Relaxed surfaces of Al2MnB (Pmmm)

Miller indices refer to the conventional cell with roughly a = 2.9 Å, b = 2.9 Å, c = 23.2 Å. A slab's termination, or an adsorbate's site, needn't be the most stable one. Unless it was free, the lattice is the bulk crystal's, which may come from another functional.

A (001) slab with H added as an adsorbate (48 Al, 24 B, 1 H and 24 Mn atoms, net moment 0.1 μB), relaxed in r2SCAN with the first 48 atoms held:
97
Lattice="2.8284 5.5881 0 -5.6567 5.5881 0 0 0 36.1518" pbc="T T F"
Al 0 1.397 5.842
Al -2.828 4.191 5.842
Al 0 4.191 5.842
Al -2.828 6.985 5.842
Al 0 6.985 5.842
Al -2.828 9.779 5.842
Al -1.414 2.794 7.908
Al 1.414 2.794 7.908
Al -4.243 5.588 7.908
Al -1.414 5.588 7.908
Al 1.414 5.588 7.908
Al -1.414 8.382 7.908
Al 0 1.397 10
Al -2.828 4.191 10
Al 0 4.191 10
Al -2.828 6.985 10
Al 0 6.985 10
Al -2.828 9.779 10
Mn -1.414 2.794 11.676
Mn 1.414 2.794 11.676
Mn -4.243 5.588 11.676
Mn -1.414 5.588 11.676
Mn 1.414 5.588 11.676
Mn -1.414 8.382 11.676
B 0 1.397 12.363
B -2.828 4.191 12.363
B 0 4.191 12.363
B -2.828 6.985 12.363
B 0 6.985 12.363
B -2.828 9.779 12.363
B -1.414 1.397 13.349
B -4.243 4.191 13.349
B -1.414 4.191 13.349
B 1.414 4.191 13.349
B -4.243 6.985 13.349
B -1.414 6.985 13.349
Mn 0 0 14.031
Mn -2.828 2.794 14.031
Mn 0 2.794 14.031
Mn -2.828 5.588 14.031
Mn 0 5.588 14.031
Mn -2.828 8.382 14.031
Al -1.414 1.397 15.724
Al -4.243 4.191 15.724
Al -1.414 4.191 15.724
Al 1.414 4.191 15.724
Al -4.243 6.985 15.724
Al -1.414 6.985 15.724
Al -0.003 0.003 17.837
Al -2.831 2.797 17.837
Al -0.003 2.797 17.838
Al -2.831 5.591 17.836
Al -0.003 5.59 17.837
Al -2.831 8.385 17.837
Al -4.248 4.198 19.946
Al -1.418 4.195 19.948
Al -4.249 6.991 19.948
Al -1.419 6.988 19.946
Al 1.409 4.198 19.95
Al 1.409 6.988 19.95
Mn -0.007 0.007 21.645
Mn -0.006 2.8 21.638
Mn -2.834 5.594 21.636
Mn -0.005 5.593 21.645
Mn -2.834 8.389 21.635
Mn -0.006 8.388 21.636
B -4.25 4.199 22.318
B -1.42 4.196 22.318
B 1.409 4.199 22.324
B -4.249 6.993 22.318
B -1.419 6.99 22.317
B 1.408 6.99 22.325
B -0.006 1.403 23.309
B -2.837 4.2 23.302
B -0.006 4.198 23.309
B -2.832 6.988 23.301
B -0.008 6.986 23.309
B -2.833 9.791 23.309
Mn -1.427 2.799 23.977
Mn 1.415 2.802 23.978
Mn -4.247 5.598 23.994
Mn -1.421 5.591 23.993
Mn 1.408 5.595 24.024
Mn -1.421 8.388 23.989
Al 0.005 1.428 25.66
Al -2.837 4.2 25.658
Al -0.015 4.173 25.66
Al -2.829 6.986 25.657
Al -0.02 7.007 25.659
Al -2.818 9.771 25.658
Al -1.39 2.814 27.728
Al 1.408 2.787 27.713
Al -4.225 5.573 27.701
Al -1.435 5.611 27.705
Al 1.413 5.599 27.676
Al -1.406 8.386 27.757
H 0.02 2.801 28.814

A (001) slab with H added as an adsorbate (48 Al, 24 B, 1 H and 24 Mn atoms, net moment 0.2 μB), relaxed in r2SCAN with the first 48 atoms held:
97
Lattice="2.8284 5.5881 0 -5.6567 5.5881 0 0 0 36.1518" pbc="T T F"
Al 0 1.397 5.842
Al -2.828 4.191 5.842
Al 0 4.191 5.842
Al -2.828 6.985 5.842
Al 0 6.985 5.842
Al -2.828 9.779 5.842
Al -1.414 2.794 7.908
Al 1.414 2.794 7.908
Al -4.243 5.588 7.908
Al -1.414 5.588 7.908
Al 1.414 5.588 7.908
Al -1.414 8.382 7.908
Al 0 1.397 10
Al -2.828 4.191 10
Al 0 4.191 10
Al -2.828 6.985 10
Al 0 6.985 10
Al -2.828 9.779 10
Mn -1.414 2.794 11.676
Mn 1.414 2.794 11.676
Mn -4.243 5.588 11.676
Mn -1.414 5.588 11.676
Mn 1.414 5.588 11.676
Mn -1.414 8.382 11.676
B 0 1.397 12.363
B -2.828 4.191 12.363
B 0 4.191 12.363
B -2.828 6.985 12.363
B 0 6.985 12.363
B -2.828 9.779 12.363
B -1.414 1.397 13.349
B -4.243 4.191 13.349
B -1.414 4.191 13.349
B 1.414 4.191 13.349
B -4.243 6.985 13.349
B -1.414 6.985 13.349
Mn 0 0 14.031
Mn -2.828 2.794 14.031
Mn 0 2.794 14.031
Mn -2.828 5.588 14.031
Mn 0 5.588 14.031
Mn -2.828 8.382 14.031
Al -1.414 1.397 15.724
Al -4.243 4.191 15.724
Al -1.414 4.191 15.724
Al 1.414 4.191 15.724
Al -4.243 6.985 15.724
Al -1.414 6.985 15.724
Al -0.002 0.003 17.839
Al -2.83 2.796 17.839
Al -0.003 2.797 17.839
Al -2.83 5.591 17.839
Al -0.002 5.591 17.838
Al -2.831 8.385 17.837
Al -4.247 4.194 19.949
Al -4.247 6.992 19.949
Al -1.419 1.402 19.952
Al -1.418 4.197 19.952
Al 1.409 4.197 19.952
Al -1.417 6.99 19.952
Mn -0.006 0.006 21.639
Mn -0.002 2.8 21.642
Mn -2.831 5.594 21.639
Mn -0.005 5.594 21.648
Mn -2.833 8.388 21.644
Mn -0.007 8.387 21.643
B -1.42 1.404 22.328
B -1.418 4.196 22.328
B 1.409 4.196 22.33
B -4.246 6.993 22.322
B -1.419 6.992 22.331
B -1.42 9.783 22.322
B -0.002 1.404 23.305
B -2.836 4.194 23.306
B -0.004 4.196 23.317
B -2.835 6.992 23.311
B -0.006 6.991 23.318
B -2.832 9.782 23.31
Mn -1.419 2.8 23.998
Mn 1.409 2.797 24.011
Mn -4.248 5.593 23.978
Mn -1.427 5.591 24.001
Mn 1.418 5.596 24
Mn -1.42 8.39 24.013
Al 0.005 1.391 25.674
Al -2.843 4.208 25.673
Al -0.01 4.194 25.659
Al -2.85 6.972 25.669
Al 0.001 6.992 25.658
Al -2.819 9.803 25.667
Al 1.408 2.882 27.7
Al -4.252 5.591 27.654
Al -1.362 5.569 27.69
Al 1.343 5.617 27.689
Al -1.413 8.304 27.694
Al -1.416 2.799 27.768
H -4.252 5.611 29.26

A (001) slab with N added as an adsorbate (48 Al, 24 B, 24 Mn and 1 N atoms, net moment 0.7 μB), relaxed in r2SCAN with the first 48 atoms held:
97
Lattice="2.8284 5.5881 0 -5.6567 5.5881 0 0 0 36.1518" pbc="T T F"
Al 0 1.397 5.842
Al -2.828 4.191 5.842
Al 0 4.191 5.842
Al -2.828 6.985 5.842
Al 0 6.985 5.842
Al -2.828 9.779 5.842
Al -1.414 2.794 7.908
Al 1.414 2.794 7.908
Al -4.243 5.588 7.908
Al -1.414 5.588 7.908
Al 1.414 5.588 7.908
Al -1.414 8.382 7.908
Al 0 1.397 10
Al -2.828 4.191 10
Al 0 4.191 10
Al -2.828 6.985 10
Al 0 6.985 10
Al -2.828 9.779 10
Mn -1.414 2.794 11.676
Mn 1.414 2.794 11.676
Mn -4.243 5.588 11.676
Mn -1.414 5.588 11.676
Mn 1.414 5.588 11.676
Mn -1.414 8.382 11.676
B 0 1.397 12.363
B -2.828 4.191 12.363
B 0 4.191 12.363
B -2.828 6.985 12.363
B 0 6.985 12.363
B -2.828 9.779 12.363
B -1.414 1.397 13.349
B -4.243 4.191 13.349
B -1.414 4.191 13.349
B 1.414 4.191 13.349
B -4.243 6.985 13.349
B -1.414 6.985 13.349
Mn 0 0 14.031
Mn -2.828 2.794 14.031
Mn 0 2.794 14.031
Mn -2.828 5.588 14.031
Mn 0 5.588 14.031
Mn -2.828 8.382 14.031
Al -1.414 1.397 15.724
Al -4.243 4.191 15.724
Al -1.414 4.191 15.724
Al 1.414 4.191 15.724
Al -4.243 6.985 15.724
Al -1.414 6.985 15.724
Al 0 2.792 17.837
Al -2.828 5.588 17.837
Al 0 5.586 17.838
Al 2.828 5.587 17.837
Al -2.829 8.382 17.838
Al 0 8.381 17.837
Al -1.414 6.982 19.949
Al -4.244 4.193 19.952
Al -1.413 4.187 19.952
Al 1.414 4.19 19.954
Al -4.245 6.983 19.953
Al 1.416 6.981 19.954
Mn -2.824 2.792 21.637
Mn -0.001 2.791 21.645
Mn -2.832 8.381 21.638
Mn -2.833 5.586 21.653
Mn 0.003 5.584 21.654
Mn 2.828 5.587 21.66
B -4.244 4.194 22.326
B -1.413 4.184 22.33
B 1.412 4.189 22.336
B -4.245 6.984 22.336
B -1.415 6.983 22.318
B 1.415 6.981 22.337
B -0.001 1.39 23.317
B -2.829 4.191 23.311
B 0 4.186 23.319
B -2.828 6.983 23.31
B -0.001 6.984 23.31
B -2.83 9.782 23.311
Mn -1.415 2.785 24.007
Mn 1.41 2.786 24.001
Mn -1.412 5.586 24.007
Mn -1.414 8.384 23.957
Mn -4.241 5.591 24.058
Mn 1.41 5.589 24.051
Al -2.821 9.712 25.63
Al -0.008 1.426 25.679
Al -2.821 4.181 25.662
Al -0.015 4.21 25.66
Al -2.761 7.037 25.664
Al -0.058 7.057 25.668
N -0.033 1.148 27.61
Al 1.313 5.491 27.717
Al -4.119 5.662 27.712
Al -0.098 2.996 28.144
Al -1.344 6.392 28.062
Al -2.765 8.746 28.186
Al -2.774 3.425 28.273

A (001) slab (48 Al, 24 B and 24 Mn atoms, net moment 1 μB), relaxed in r2SCAN with the first 48 atoms held:
96
Lattice="2.8284 5.5881 0 -5.6567 5.5881 0 0 0 36.1518" pbc="T T F"
Al 0 1.397 5.842
Al -2.828 4.191 5.842
Al 0 4.191 5.842
Al -2.828 6.985 5.842
Al 0 6.985 5.842
Al -2.828 9.779 5.842
Al -1.414 2.794 7.908
Al 1.414 2.794 7.908
Al -4.243 5.588 7.908
Al -1.414 5.588 7.908
Al 1.414 5.588 7.908
Al -1.414 8.382 7.908
Al 0 1.397 10
Al -2.828 4.191 10
Al 0 4.191 10
Al -2.828 6.985 10
Al 0 6.985 10
Al -2.828 9.779 10
Mn -1.414 2.794 11.676
Mn 1.414 2.794 11.676
Mn -4.243 5.588 11.676
Mn -1.414 5.588 11.676
Mn 1.414 5.588 11.676
Mn -1.414 8.382 11.676
B 0 1.397 12.363
B -2.828 4.191 12.363
B 0 4.191 12.363
B -2.828 6.985 12.363
B 0 6.985 12.363
B -2.828 9.779 12.363
B -1.414 1.397 13.349
B -4.243 4.191 13.349
B -1.414 4.191 13.349
B 1.414 4.191 13.349
B -4.243 6.985 13.349
B -1.414 6.985 13.349
Mn 0 0 14.031
Mn -2.828 2.794 14.031
Mn 0 2.794 14.031
Mn -2.828 5.588 14.031
Mn 0 5.588 14.031
Mn -2.828 8.382 14.031
Al -1.414 1.397 15.724
Al -4.243 4.191 15.724
Al -1.414 4.191 15.724
Al 1.414 4.191 15.724
Al -4.243 6.985 15.724
Al -1.414 6.985 15.724
Al -0.002 0.003 17.835
Al -2.83 2.797 17.838
Al -0.002 2.797 17.838
Al -2.83 5.591 17.835
Al -0.002 5.591 17.835
Al -2.83 8.385 17.838
Al -1.418 1.401 19.95
Al -4.246 4.2 19.949
Al -1.418 4.2 19.949
Al 1.41 4.2 19.949
Al -4.246 6.988 19.949
Al -1.417 6.989 19.95
Mn -2.832 2.801 21.631
Mn -0.003 2.801 21.631
Mn -2.832 8.389 21.631
Mn -0.004 0.007 21.653
Mn -2.832 5.595 21.653
Mn -0.004 5.596 21.653
B -1.417 1.402 22.329
B -4.246 4.2 22.328
B -1.418 4.2 22.328
B 1.41 4.2 22.328
B -4.246 6.991 22.329
B -1.417 6.991 22.329
B -0.003 1.402 23.311
B -2.832 4.2 23.308
B -0.004 4.2 23.308
B -2.832 6.99 23.311
B -0.003 6.99 23.311
B -2.832 9.788 23.308
Mn -1.418 2.8 23.975
Mn 1.411 2.801 23.975
Mn -1.418 8.388 23.975
Mn -4.246 5.596 24.052
Mn -1.418 5.596 24.05
Mn 1.411 5.596 24.051
Al -0.003 1.454 25.678
Al -2.832 4.151 25.66
Al -0.004 4.152 25.659
Al -2.832 7.043 25.677
Al -0.004 7.041 25.677
Al -2.833 9.739 25.659
Al -4.246 5.573 27.723
Al -1.418 5.575 27.724
Al 1.407 5.575 27.722
Al -2.807 2.862 28.077
Al 0.022 2.879 28.077
Al -2.805 8.458 28.081
